Relaxed structures from a DFT study of these cases:
- (1-ethyl-1,4-cyclohexadiene)(ethylbenzene)ruthenium adsorbed on a full inhibitor layer of acetic acid (bound by AcOH + OH* → C2H3O2* + H2O; 3.4 per nm²) on amorphous SiO2 with 4.1 OH per nm²
- the reaction [C2H3O2]* + Ru(PhEt)(Et-chd) → [C2H3O2]Ru(PhEt)* + Et-chd (Ru(PhEt)(Et-chd) = (1-ethyl-1,4-cyclohexadiene)(ethylbenzene)ruthenium) at a full inhibitor layer of acetic acid (bound by AcOH + OH* → C2H3O2* + H2O; 3.4 per nm²) on amorphous SiO2 with 4.1 OH per nm²
- the reaction O-H* + Ru(PhEt)(Et-chd) → O-Ru(PhEt)(Et-chd·H)* (Ru(PhEt)(Et-chd) = (1-ethyl-1,4-cyclohexadiene)(ethylbenzene)ruthenium) at a full inhibitor layer of acetic acid (bound by AcOH + OH* → C2H3O2* + H2O; 3.4 per nm²) on amorphous SiO2 with 4.1 OH per nm²
- the reaction Ru(PhEt)(Et-chd) → Ru(PhEt)* + Et-chd (Ru(PhEt)(Et-chd) = (1-ethyl-1,4-cyclohexadiene)(ethylbenzene)ruthenium) at a full inhibitor layer of acetic acid (bound by AcOH + OH* → C2H3O2* + H2O; 3.4 per nm²) on amorphous SiO2 with 4.1 OH per nm²
- (1-ethyl-1,4-cyclohexadiene)(ethylbenzene)ruthenium adsorbed on a full inhibitor layer of acetic acid (bound by AcOH + OH* → C2H3O2* + H2O; 3.4 per nm²), less one molecule per cell, on amorphous SiO2 with 4.1 OH per nm²
- the reaction O-H* + Ru(PhEt)(Et-chd) → O-Ru(PhEt)(Et-chd·H)* (Ru(PhEt)(Et-chd) = (1-ethyl-1,4-cyclohexadiene)(ethylbenzene)ruthenium) at a full inhibitor layer of acetic acid (bound by AcOH + OH* → C2H3O2* + H2O; 3.4 per nm²), less one molecule per cell, on amorphous SiO2 with 4.1 OH per nm²
- the reaction [C2H3O2]* + Ru(PhEt)(Et-chd) → [C2H3O2]Ru(PhEt)* + Et-chd (Ru(PhEt)(Et-chd) = (1-ethyl-1,4-cyclohexadiene)(ethylbenzene)ruthenium) at a full inhibitor layer of acetic acid (bound by AcOH + OH* → C2H3O2* + H2O; 3.4 per nm²), less one molecule per cell, on amorphous SiO2 with 4.1 OH per nm²
- the reaction Ru(PhEt)(Et-chd) → Ru(PhEt)* + Et-chd (Ru(PhEt)(Et-chd) = (1-ethyl-1,4-cyclohexadiene)(ethylbenzene)ruthenium) at a full inhibitor layer of acetic acid (bound by AcOH + OH* → C2H3O2* + H2O; 3.4 per nm²), less one molecule per cell, on amorphous SiO2 with 4.1 OH per nm²

They can include metastable forms and reference structures, such as a clean host or a free molecule. Learned potentials proposed many of the starting structures, and made any amorphous part.

A slab (C26H44O65RuSi29), relaxed in r2SCAN+rVV10 with the first 34 atoms held:
165
Lattice="12.0481 0 0 -0.1842 12.0409 0 0 0 30" pbc="T T F"
H 6.495 8.504 6
H 1.397 2.37 6.221
H 5.891 4.253 6.189
H 11.44 11.547 6.236
O 0.269 11.591 6.618
O 0.771 2.226 6.933
O 8.161 3.645 7.092
H 10.633 4.226 7.212
Si 6.606 3.958 7.436
Si 6.571 8.685 7.449
Si 0.771 0.764 7.654
O 7.192 10.182 7.744
H 2.94 4.14 7.884
Si 9.444 3.98 8.027
O 5.941 2.668 8.148
O 7.549 7.546 8.092
O 5.076 8.57 8.086
O 2.237 0.405 8.21
O 6.488 5.182 8.481
O 9.145 0.083 8.704
O 11.695 0.874 8.784
O 9.067 5.368 8.81
O 3.884 10.753 8.875
O 9.703 2.679 8.951
Si 7.654 6.183 8.968
Si 7.948 10.878 9.001
Si 3.326 0.06 9.346
Si 10.2 1.178 9.301
Si 4.285 9.267 9.312
O 8.806 9.659 9.647
O 2.968 8.441 9.835
O 6.863 11.426 10.101
O 5.329 9.28 10.562
O 2.308 11.819 10.685
Si 3.016 4.304 9.324
O 3.082 5.9 9.414
O 4.477 1.157 9.66
Si 5.355 2.514 9.657
O 4.367 3.731 9.997
O 1.794 3.644 10.166
O 7.346 6.419 10.542
Si 2.877 7.009 10.539
O 6.535 2.654 10.771
O 10.304 1.082 10.912
O 1.41 6.741 11.173
Si 9.205 9.467 11.215
O 10.696 9.991 11.475
O 11.73 3.236 11.562
O 4.134 7.025 11.572
Si 1.298 3.321 11.676
O 9.001 7.964 11.748
Si 7.101 11.469 11.707
O 9.039 3.172 11.757
Si 10.439 2.349 11.921
Si 4.968 8.399 11.918
Si 7.585 2.481 11.982
Si 7.676 7.052 11.997
Si 1.981 0.289 12.13
O 7.834 0.887 12.12
O 8.224 10.4 12.084
O 1.976 1.934 12.218
O 0.271 11.865 12.292
O 6.403 7.952 12.501
O 1.64 4.594 12.661
Si 1.133 6.157 12.656
O 5.859 11.144 12.689
Si 11.4 10.642 12.776
O 3.971 9.223 12.884
O 7.968 5.965 13.155
O 11.643 6.24 13.178
O 2.704 11.573 13.232
O 10.668 1.85 13.445
O 0.23 9.43 13.369
O 7.103 2.938 13.473
O 1.895 7.231 13.613
O 10.286 11.276 13.808
Si 3.321 10.254 13.961
Si 1.125 8.486 14.337
Si 5.852 11.325 14.319
Si 10.151 0.695 14.442
H 5.601 5.607 14.393
H 4.218 6.734 14.49
O 6.031 0.865 14.572
Si 7.236 1.904 14.721
O 8.636 1.105 14.833
Si 8.236 6.151 14.778
Si 11.258 6.525 14.752
O 9.717 6.844 14.909
O 2.274 9.453 14.903
O 7.181 10.563 14.917
O 4.492 10.765 14.928
H 0.308 2.778 15.021
C 5.078 6.326 15.023
H 4.504 3.165 15.164
O 7.259 7.414 15.247
O 0.848 0.007 15.347
O 0.062 7.787 15.343
O 11.681 5.128 15.524
C 5.938 7.46 15.506
H 1.994 2.869 15.599
O 8.089 4.913 15.716
C 0.973 3.193 15.774
C 0.898 4.683 15.784
O 10.86 0.74 15.938
H 4.672 5.821 15.901
H 9.487 10.023 15.879
O 1.82 5.421 16.007
O 5.488 8.395 16.118
C 0.047 0.253 16.214
O 6.981 2.607 16.172
C 4.585 2.974 16.238
C 7.498 10.713 16.237
H 4.367 1.914 16.388
H 10.428 3.483 16.628
H 8.414 8.872 16.628
C 8.698 9.924 16.626
C 5.965 3.265 16.702
H 0.647 2.832 16.753
H 3.88 3.604 16.774
O 6.858 11.435 16.961
O 6.207 4.065 17.601
H 9.034 10.229 17.613
C 0.261 0.071 17.68
C 10.142 3.627 17.662
H 7.943 7.08 17.652
H 8.896 1.809 17.837
Ru 8.275 4.494 17.857
H 10.95 5.621 17.852
H 6.295 6.479 17.945
H 1.121 11.892 17.883
H 11.505 11.279 18.018
H 11.972 0.954 18.226
C 9.234 2.728 18.301
C 10.412 4.836 18.374
C 7.213 6.826 18.428
H 6.324 8.787 18.566
H 1.157 5.21 18.95
C 6.856 8.094 19.225
C 7.75 5.782 19.383
H 7.776 8.605 19.538
C 8.743 3.239 19.561
C 10.586 4.736 19.84
H 5.976 4.656 19.91
H 8.627 6.156 19.912
H 7.924 2.696 20.022
C 1.038 5.05 20.024
H 1.198 3.988 20.228
H 11.578 6.557 20.297
C 9.729 3.897 20.441
C 6.688 5.352 20.369
C 6.014 7.751 20.415
C 11.697 5.485 20.502
H 1.822 5.617 20.53
C 5.911 6.525 20.931
H 5.444 8.566 20.85
H 7.151 4.808 21.201
H 9.764 3.674 21.502
H 11.618 5.36 21.585
H 4.408 5.312 21.791
H 3.459 7.653 21.834
C 5.022 6.172 22.091
C 4.122 7.279 22.616
H 5.652 5.792 22.905
H 4.704 8.123 22.991
H 3.503 6.912 23.436

A slab (C10H22O65Si29), relaxed in r2SCAN+rVV10 with the first 34 atoms held:
126
Lattice="12.0481 0 0 -0.1842 12.0409 0 0 0 27.5" pbc="T T F"
H 6.495 8.504 6
H 1.397 2.37 6.221
H 5.891 4.253 6.189
H 11.44 11.547 6.235
O 0.269 11.591 6.618
O 0.771 2.226 6.933
O 8.161 3.645 7.092
H 10.633 4.226 7.212
Si 6.606 3.958 7.436
Si 6.571 8.685 7.449
Si 0.771 0.764 7.654
O 7.192 10.182 7.743
H 2.94 4.14 7.884
Si 9.444 3.98 8.027
O 5.941 2.668 8.148
O 7.549 7.546 8.092
O 5.076 8.57 8.086
O 2.237 0.405 8.21
O 6.488 5.182 8.481
O 9.145 0.083 8.704
O 11.695 0.874 8.784
O 9.067 5.368 8.81
O 3.884 10.753 8.875
O 9.703 2.679 8.951
Si 7.654 6.183 8.968
Si 7.948 10.878 9
Si 3.326 0.06 9.347
Si 10.2 1.178 9.301
Si 4.285 9.267 9.312
O 8.806 9.659 9.647
O 2.968 8.441 9.835
O 6.863 11.426 10.101
O 5.329 9.28 10.562
O 2.308 11.819 10.685
Si 3.007 4.302 9.328
O 3.001 5.895 9.479
O 4.469 1.166 9.662
Si 5.354 2.521 9.66
O 4.377 3.752 9.987
O 1.798 3.58 10.132
O 7.305 6.466 10.513
Si 2.843 7.028 10.59
O 6.528 2.642 10.786
O 10.337 1.103 10.904
Si 9.203 9.482 11.213
O 1.409 6.789 11.312
O 11.737 3.292 11.546
O 10.69 10.014 11.474
O 4.132 7.043 11.593
O 9.04 3.185 11.748
Si 1.308 3.319 11.658
O 9.017 7.97 11.73
Si 7.108 11.485 11.714
Si 10.456 2.383 11.903
Si 7.676 7.085 11.949
Si 4.975 8.407 11.929
Si 7.601 2.463 11.982
Si 2.001 0.295 12.131
O 7.911 0.882 12.078
O 8.199 10.379 12.091
O 1.962 1.926 12.207
O 0.313 11.828 12.344
O 6.415 7.953 12.517
O 1.741 4.573 12.617
O 5.882 11.261 12.75
Si 1.208 6.107 12.785
Si 11.421 10.608 12.783
O 3.993 9.264 12.884
O 7.998 5.914 13.001
O 0.243 9.363 13.328
O 2.736 11.619 13.256
O 10.735 1.835 13.386
O 11.743 6.082 13.396
O 7.096 2.854 13.48
H 5.449 5.111 13.749
O 1.956 7.221 13.72
O 10.365 11.244 13.864
Si 3.359 10.291 13.965
Si 10.29 0.709 14.435
Si 1.149 8.493 14.352
Si 5.91 11.355 14.395
Si 8.522 5.728 14.518
O 9.183 4.269 14.663
C 5.078 5.411 14.732
H 4.067 5.801 14.652
O 6.184 0.857 14.817
O 8.767 1.06 14.836
Si 7.39 1.915 14.783
Si 11.263 6.538 14.892
O 9.682 6.833 14.858
O 2.259 9.529 14.895
O 7.168 10.434 14.919
O 4.521 10.781 14.953
C 5.983 6.439 15.324
H 5.088 4.515 15.356
O 0.071 7.839 15.385
O 7.274 5.991 15.535
H 9.406 3.945 15.564
O 1.567 4.959 15.552
O 11.349 0.906 15.696
O 5.67 7.545 15.656
H 9.242 9.334 15.909
O 11.469 5.366 16.046
O 7.274 2.756 16.188
C 0.618 4.779 16.275
C 7.415 10.356 16.266
H 7.9 8.334 16.455
C 8.398 9.295 16.596
C 11.232 0.197 16.847
O 6.843 11.081 17.042
O 9.295 3.128 17.08
H 0.96 11.486 17.053
C 8.162 2.718 17.212
O 10.01 11.721 17.173
H 11.826 3.208 17.418
C 0.595 3.926 17.497
C 0.472 0.113 17.598
H 0.961 1.084 17.645
H 1.553 3.43 17.62
H 8.729 9.407 17.623
H 7.452 1.062 18.274
H 0.379 4.551 18.365
C 7.601 2.132 18.455
H 0.113 11.755 18.593
H 6.622 2.561 18.663
H 8.283 2.28 19.286

A slab (C18H32O65RuSi29), relaxed in r2SCAN+rVV10 with the first 34 atoms held:
145
Lattice="12.0481 0 0 -0.1842 12.0409 0 0 0 30" pbc="T T F"
H 6.495 8.504 6
H 1.397 2.37 6.221
H 5.891 4.253 6.189
H 11.44 11.547 6.235
O 0.269 11.591 6.618
O 0.771 2.226 6.933
O 8.161 3.645 7.092
H 10.633 4.226 7.212
Si 6.606 3.958 7.436
Si 6.571 8.685 7.449
Si 0.771 0.764 7.654
O 7.192 10.182 7.744
H 2.94 4.14 7.884
Si 9.444 3.98 8.027
O 5.941 2.668 8.148
O 7.549 7.546 8.092
O 5.076 8.57 8.086
O 2.237 0.405 8.21
O 6.488 5.182 8.481
O 9.145 0.083 8.704
O 11.695 0.874 8.784
O 9.067 5.368 8.81
O 3.884 10.753 8.875
O 9.703 2.679 8.951
Si 7.654 6.183 8.968
Si 7.948 10.878 9.001
Si 3.326 0.06 9.346
Si 10.2 1.178 9.301
Si 4.285 9.267 9.312
O 8.806 9.659 9.647
O 2.968 8.441 9.835
O 6.863 11.426 10.101
O 5.329 9.28 10.562
O 2.308 11.819 10.685
Si 3.011 4.305 9.32
O 3.031 5.901 9.431
Si 5.349 2.523 9.646
O 4.467 1.167 9.666
O 4.369 3.747 9.991
O 1.798 3.603 10.134
O 7.321 6.484 10.507
Si 2.868 7.013 10.561
O 6.565 2.69 10.702
O 10.364 1.098 10.908
Si 9.206 9.529 11.217
O 1.43 6.738 11.266
O 10.684 10.089 11.499
O 11.782 3.273 11.591
O 4.162 7.013 11.558
O 9.087 3.196 11.684
Si 1.352 3.313 11.666
O 9.039 8.01 11.74
Si 7.057 11.499 11.755
Si 10.481 2.378 11.907
Si 7.625 2.512 11.896
Si 7.714 7.101 11.933
Si 4.998 8.382 11.91
Si 2.033 0.29 12.141
O 7.863 0.927 12.052
O 8.202 10.423 12.086
O 2.017 1.921 12.196
O 0.346 11.844 12.43
O 6.434 7.931 12.514
O 1.809 4.56 12.629
Si 1.247 6.09 12.752
O 3.976 9.213 12.841
Si 11.383 10.667 12.834
O 8.08 5.899 12.94
O 5.919 11.241 12.872
O 2.799 11.605 13.239
O 7.108 3.056 13.339
O 10.699 1.856 13.416
O 11.792 6.008 13.38
O 0.128 9.381 13.412
H 5.425 5.049 13.683
O 1.94 7.261 13.653
Si 3.366 10.241 13.915
O 10.322 11.325 13.906
Si 1.112 8.489 14.339
Si 8.584 5.613 14.436
Si 10.148 0.778 14.466
O 6.032 1.084 14.477
H 4.098 5.893 14.545
Si 7.263 2.088 14.637
O 9.217 4.133 14.573
C 5.071 5.421 14.647
Si 5.926 11.489 14.605
O 8.604 1.171 14.77
H 3.45 1.726 14.819
H 1.738 2.148 14.894
Si 11.347 6.424 14.894
O 9.758 6.655 14.868
O 2.239 9.523 14.851
O 7.319 10.501 14.857
O 4.551 10.617 14.93
C 6.053 6.392 15.204
H 4.998 4.553 15.306
O 7.314 5.851 15.435
O 0.096 7.76 15.389
H 9.478 9.335 15.4
C 2.626 1.951 15.497
H 9.552 3.881 15.451
O 5.835 7.529 15.498
O 1.754 5.2 15.66
O 10.973 0.977 15.87
H 8.413 8.029 15.933
H 1.846 11.961 15.911
H 2.863 2.879 16.019
O 6.967 2.96 16.015
O 11.598 5.253 16.039
C 7.499 9.882 16.003
C 8.716 9.054 16.122
C 0.828 4.921 16.383
C 2.353 0.811 16.463
H 4.783 2.087 16.859
O 6.707 9.961 16.946
Ru 5.082 11.25 16.943
H 8.61 0.377 17.001
H 1.502 1.074 17.1
O 8.912 3.236 17.108
C 7.71 3.381 17.051
H 9.096 9.08 17.142
C 10.696 0.916 17.202
C 3.49 0.426 17.37
C 4.669 1.207 17.476
H 9.517 11.122 17.474
C 9.484 0.141 17.607
H 0.409 3.248 17.609
C 0.906 4.219 17.687
H 6.683 5.08 17.739
O 11.459 1.409 17.987
H 1.943 4.08 17.978
C 6.902 4.074 18.1
H 2.243 10.715 18.091
C 3.152 11.3 18.194
C 5.735 0.766 18.311
H 5.955 3.57 18.274
H 6.669 1.308 18.376
H 0.362 4.784 18.445
H 9.279 0.328 18.658
H 7.477 4.149 19.017
C 5.396 11.588 19.033
C 4.153 10.887 19.069
H 6.244 11.195 19.581
H 4.044 9.989 19.661

A slab (C10H22O65Si29), relaxed in r2SCAN+rVV10 with the first 34 atoms held:
126
Lattice="12.0481 0 0 -0.1842 12.0409 0 0 0 27.5" pbc="T T F"
H 6.495 8.504 6
H 1.397 2.37 6.221
H 5.891 4.253 6.189
H 11.44 11.547 6.235
O 0.269 11.591 6.618
O 0.771 2.226 6.933
O 8.161 3.645 7.092
H 10.633 4.226 7.212
Si 6.606 3.958 7.436
Si 6.571 8.685 7.449
Si 0.771 0.764 7.654
O 7.192 10.182 7.743
H 2.94 4.14 7.884
Si 9.444 3.98 8.027
O 5.941 2.668 8.148
O 7.549 7.546 8.092
O 5.076 8.57 8.086
O 2.237 0.405 8.21
O 6.488 5.182 8.481
O 9.145 0.083 8.704
O 11.695 0.874 8.784
O 9.067 5.368 8.81
O 3.884 10.753 8.875
O 9.703 2.679 8.951
Si 7.654 6.183 8.968
Si 7.948 10.878 9
Si 3.326 0.06 9.347
Si 10.2 1.178 9.301
Si 4.285 9.267 9.312
O 8.806 9.659 9.647
O 2.968 8.441 9.835
O 6.863 11.426 10.101
O 5.329 9.28 10.562
O 2.308 11.819 10.685
Si 3.004 4.296 9.329
O 2.999 5.89 9.475
O 4.472 1.164 9.659
Si 5.353 2.519 9.656
O 4.376 3.749 9.989
O 1.797 3.572 10.135
O 7.305 6.461 10.515
Si 2.844 7.025 10.584
O 6.543 2.642 10.761
O 10.338 1.104 10.908
Si 9.2 9.481 11.215
O 1.407 6.787 11.303
O 10.685 10.003 11.488
O 11.747 3.279 11.574
O 4.132 7.038 11.586
Si 1.321 3.307 11.666
O 9.013 7.968 11.732
Si 7.103 11.487 11.713
O 9.049 3.179 11.76
Si 10.464 2.372 11.923
Si 7.673 7.085 11.949
Si 4.974 8.403 11.927
Si 7.603 2.465 11.965
Si 2.002 0.284 12.137
O 7.909 0.883 12.077
O 8.187 10.374 12.09
O 1.975 1.918 12.216
O 0.307 11.819 12.304
O 6.412 7.948 12.52
O 1.756 4.572 12.611
O 5.872 11.273 12.744
Si 1.214 6.102 12.775
Si 11.416 10.622 12.788
O 4.007 9.242 12.905
O 7.991 5.92 13.011
O 2.757 11.586 13.225
O 10.732 1.835 13.422
O 7.056 2.873 13.443
O 11.749 6.065 13.389
O 0.219 9.379 13.37
O 1.947 7.223 13.71
H 5.383 5.292 13.824
O 10.334 11.264 13.845
Si 3.357 10.28 13.973
Si 10.223 0.709 14.444
Si 1.145 8.491 14.36
Si 5.89 11.378 14.386
Si 8.548 5.692 14.504
O 9.211 4.225 14.594
H 4.106 6.149 14.74
O 6.131 0.883 14.809
O 8.701 1.1 14.817
Si 7.326 1.953 14.76
C 5.054 5.623 14.812
Si 11.282 6.511 14.891
O 9.698 6.797 14.869
O 2.274 9.5 14.904
O 7.179 10.495 14.906
O 4.527 10.769 14.96
O 0.982 0.293 15.228
H 4.937 4.72 15.416
C 6.094 6.498 15.425
O 0.081 7.81 15.396
H 9.449 3.901 15.486
O 1.582 4.906 15.521
O 7.322 5.87 15.567
H 9.433 9.6 15.695
O 5.94 7.615 15.825
O 10.954 0.763 15.932
O 11.481 5.304 16.014
C 0.186 0.367 16.13
O 7.085 2.856 16.117
C 0.608 4.654 16.186
C 7.572 10.507 16.213
H 8.241 8.53 16.413
C 8.669 9.533 16.47
O 7.06 11.234 17.026
C 7.86 3.223 17.143
O 9.071 3.266 17.08
H 11.662 3.051 17.169
H 1.413 3.006 17.254
C 0.528 3.635 17.273
H 9.089 9.7 17.459
C 0.459 0.013 17.555
H 1.346 11.978 17.722
H 11.86 11.084 17.755
H -0.003 0.733 18.229
H 6.017 3.491 18.216
H 0.463 4.153 18.233
C 7.086 3.605 18.363
H 7.328 4.638 18.613
H 7.419 2.98 19.192

A slab (C18H32O65RuSi29), relaxed in r2SCAN+rVV10 with the first 34 atoms held:
145
Lattice="12.0481 0 0 -0.1842 12.0409 0 0 0 30" pbc="T T F"
H 6.495 8.504 6
H 1.397 2.37 6.221
H 5.891 4.253 6.189
H 11.44 11.547 6.235
O 0.269 11.591 6.618
O 0.771 2.226 6.933
O 8.161 3.645 7.092
H 10.633 4.226 7.212
Si 6.606 3.958 7.436
Si 6.571 8.685 7.449
Si 0.771 0.764 7.654
O 7.192 10.182 7.744
H 2.94 4.14 7.884
Si 9.444 3.98 8.027
O 5.941 2.668 8.148
O 7.549 7.546 8.092
O 5.076 8.57 8.086
O 2.237 0.405 8.21
O 6.488 5.182 8.481
O 9.145 0.083 8.704
O 11.695 0.874 8.784
O 9.067 5.368 8.81
O 3.884 10.753 8.875
O 9.703 2.679 8.951
Si 7.654 6.183 8.968
Si 7.948 10.878 9.001
Si 3.326 0.06 9.346
Si 10.2 1.178 9.301
Si 4.285 9.267 9.312
O 8.806 9.659 9.647
O 2.968 8.441 9.835
O 6.863 11.426 10.101
O 5.329 9.28 10.562
O 2.308 11.819 10.685
Si 3.014 4.3 9.33
O 3.013 5.894 9.476
O 4.472 1.163 9.657
Si 5.359 2.514 9.662
O 4.384 3.747 9.99
O 1.802 3.591 10.141
O 7.286 6.476 10.503
Si 2.842 7.026 10.586
O 6.534 2.611 10.791
O 10.34 1.115 10.909
Si 9.213 9.475 11.206
O 1.399 6.783 11.293
O 11.73 3.297 11.541
O 10.686 10.031 11.469
O 4.129 7.04 11.591
Si 1.303 3.321 11.661
O 9.03 7.958 11.71
Si 7.116 11.462 11.718
O 9.024 3.168 11.808
Si 10.458 2.386 11.919
Si 7.674 7.096 11.929
Si 4.973 8.403 11.927
Si 7.591 2.417 11.999
Si 2.012 0.299 12.135
O 7.948 0.846 12.069
O 8.19 10.342 12.094
O 1.964 1.933 12.209
O 0.322 11.827 12.304
O 6.419 7.961 12.516
O 1.708 4.579 12.628
Si 1.173 6.114 12.769
Si 11.42 10.637 12.773
O 5.914 11.254 12.788
O 4.006 9.253 12.895
O 8.005 5.916 12.965
O 2.779 11.61 13.218
O 10.767 1.877 13.422
H 5.603 5.226 13.409
O 11.698 6.099 13.373
O 0.185 9.371 13.351
O 7.019 2.738 13.488
O 1.915 7.225 13.704
O 10.354 11.305 13.829
Si 3.35 10.287 13.963
Si 1.119 8.496 14.347
C 5.176 5.247 14.413
H 4.105 5.425 14.352
Si 5.94 11.244 14.433
Si 10.287 0.745 14.451
Si 8.412 5.849 14.523
Si 7.355 1.889 14.838
H 5.342 4.255 14.847
O 8.945 4.342 14.757
O 8.781 1.13 14.879
Si 11.216 6.552 14.87
O 9.637 6.881 14.86
O 2.24 9.52 14.867
O 7.168 10.284 14.925
O 6.279 0.702 14.987
O 4.516 10.747 14.963
O 1.061 0.209 15.267
C 5.779 6.292 15.281
O 7.15 6.335 15.437
O 0.047 7.826 15.387
H 9.615 9.611 15.432
H 9.315 4.105 15.624
O 1.493 4.963 15.576
O 11.053 0.82 15.919
O 11.367 5.328 15.981
O 5.085 7.035 15.972
O 7.013 2.824 16.15
C 7.6 9.744 16.104
C 0.269 0.396 16.156
C 0.5 4.7 16.209
C 9.063 9.878 16.331
H 9.307 10.918 16.571
O 6.875 9.185 16.905
H 11.587 3.035 17.103
C 7.704 3.334 17.186
H 9.356 9.24 17.16
O 8.915 3.296 17.251
C 0.388 3.691 17.298
H 2.242 7.685 17.295
H 2.58 10.185 17.256
H 1.316 3.132 17.383
Ru 5.039 8.382 17.506
C 0.529 0.161 17.609
H 1.592 0.247 17.819
H 6.569 5 17.806
H 0.04 11.177 17.841
H 3.184 5.486 17.853
C 3.17 9.557 17.909
C 2.97 8.151 17.954
H 11.99 0.831 18.233
C 6.818 3.999 18.183
H 0.175 4.204 18.238
H 5.885 3.453 18.305
H 4.526 11.117 18.552
C 4.242 10.076 18.662
C 3.737 7.302 18.823
C 3.437 5.83 18.862
H 7.342 4.113 19.128
H 4.338 5.292 19.169
H 1.378 6.027 19.528
C 5.013 9.237 19.53
C 4.714 7.868 19.69
C 2.296 5.516 19.831
H 2.094 4.444 19.879
H 5.854 9.669 20.06
H 5.255 7.252 20.401
H 2.542 5.859 20.838

A slab (C24H42O64RuSi29), relaxed in r2SCAN+rVV10 with the first 34 atoms held:
160
Lattice="12.0481 0 0 -0.1842 12.0409 0 0 0 30" pbc="T T F"
H 6.495 8.504 6
H 1.397 2.37 6.221
H 5.891 4.253 6.189
H 11.44 11.547 6.236
O 0.269 11.591 6.618
O 0.771 2.226 6.933
O 8.161 3.645 7.092
H 10.633 4.226 7.212
Si 6.606 3.958 7.436
Si 6.571 8.685 7.449
Si 0.771 0.764 7.654
O 7.192 10.182 7.744
H 2.94 4.14 7.884
Si 9.444 3.98 8.027
O 5.941 2.668 8.148
O 7.549 7.546 8.092
O 5.076 8.57 8.086
O 2.237 0.405 8.21
O 6.488 5.182 8.481
O 9.145 0.083 8.704
O 11.695 0.874 8.784
O 9.067 5.368 8.81
O 3.884 10.753 8.875
O 9.703 2.679 8.951
Si 7.654 6.183 8.968
Si 7.948 10.878 9.001
Si 3.326 0.06 9.346
Si 10.2 1.178 9.301
Si 4.285 9.267 9.312
O 8.806 9.659 9.647
O 2.968 8.441 9.835
O 6.863 11.426 10.101
O 5.329 9.28 10.562
O 2.308 11.819 10.685
Si 3.002 4.305 9.328
O 3.011 5.9 9.465
O 4.471 1.165 9.662
Si 5.352 2.523 9.656
O 4.367 3.748 9.987
O 1.789 3.606 10.146
O 7.31 6.466 10.515
Si 2.847 7.024 10.583
O 6.537 2.665 10.762
O 10.337 1.104 10.907
Si 9.201 9.494 11.22
O 1.411 6.771 11.301
O 10.679 10.036 11.507
O 11.74 3.279 11.572
O 4.133 7.037 11.589
Si 1.311 3.319 11.671
O 9.013 7.979 11.739
Si 7.103 11.495 11.71
O 9.045 3.185 11.766
Si 10.456 2.369 11.927
Si 7.673 7.091 11.95
Si 4.974 8.404 11.924
Si 7.594 2.478 11.969
Si 2.011 0.294 12.134
O 7.893 0.897 12.056
O 8.191 10.389 12.094
O 1.98 1.927 12.202
O 0.323 11.834 12.356
O 6.412 7.957 12.517
O 1.739 4.568 12.646
O 5.869 11.269 12.735
Si 1.207 6.107 12.779
Si 11.416 10.633 12.816
O 3.992 9.255 12.879
O 7.977 5.92 13.011
O 2.752 11.614 13.253
O 10.729 1.834 13.417
O 7.043 2.881 13.448
O 11.744 6.067 13.399
O 0.223 9.374 13.358
O 1.942 7.228 13.711
H 5.266 5.222 13.925
O 10.393 11.284 13.912
Si 3.362 10.281 13.963
Si 1.139 8.493 14.364
Si 5.901 11.371 14.375
Si 10.237 0.735 14.494
Si 8.508 5.725 14.519
O 8.665 1.058 14.74
O 9.139 4.24 14.659
O 6.112 0.877 14.799
Si 7.321 1.942 14.755
H 2.161 2.055 14.874
C 4.986 5.602 14.912
H 4.019 6.094 14.867
Si 11.266 6.525 14.894
O 9.68 6.81 14.861
O 2.268 9.515 14.89
O 7.186 10.486 14.893
O 4.537 10.754 14.949
H 3.832 1.792 15.377
H 9.687 4.065 15.435
C 6.034 6.547 15.391
O 0.066 7.82 15.394
H 4.939 4.736 15.576
O 7.272 5.94 15.556
C 2.817 1.959 15.743
O 5.888 7.702 15.664
H 9.443 9.578 15.678
O 1.595 5.172 15.807
O 10.974 0.905 15.923
O 11.419 5.308 16.018
O 7.125 2.823 16.131
H 2.338 11.9 16.129
C 7.601 10.509 16.193
H 2.807 2.914 16.268
C 0.596 4.836 16.39
H 8.24 8.526 16.408
H 10.447 1.447 16.53
C 8.682 9.523 16.456
C 2.371 0.81 16.647
H 1.298 0.871 16.845
O 7.112 11.263 16.998
H 5.043 0.277 17.09
H 0.229 2.901 17.117
O 9.129 2.794 17.153
C 7.939 3.035 17.177
H 3.941 9.386 17.196
H 1.47 9.183 17.391
H 9.115 9.695 17.437
C 0.509 3.876 17.526
C 4.512 0.512 18.001
C 3.108 0.766 17.956
H 1.476 3.78 18.012
H 6.821 4.602 18.038
H 11.783 4.174 18.231
C 3.473 9.287 18.169
C 7.21 3.626 18.334
C 2.024 8.873 18.28
H 1.853 7.788 18.414
H 6.354 2.998 18.586
H -0.005 10.83 18.577
H 11.28 8.459 18.819
H 6.266 0.21 19.21
C 5.216 0.48 19.224
C 2.46 1.057 19.187
H 1.391 1.241 19.191
H 7.875 3.732 19.186
C 4.263 9.175 19.34
H 5.346 9.187 19.273
Ru 3.288 11.094 19.332
C 1.614 9.743 19.455
C 0.21 10.278 19.5
C 11.229 9.155 19.661
H 10.212 9.55 19.711
H 0.114 10.99 20.326
C 3.152 0.988 20.416
C 4.54 0.679 20.452
H 3.289 7.581 20.533
C 3.574 8.647 20.581
H 11.417 8.587 20.575
C 2.409 9.614 20.627
H 2.608 1.137 21.341
H 5.071 0.635 21.394
H 4.212 8.779 21.457
H 2.023 9.959 21.582
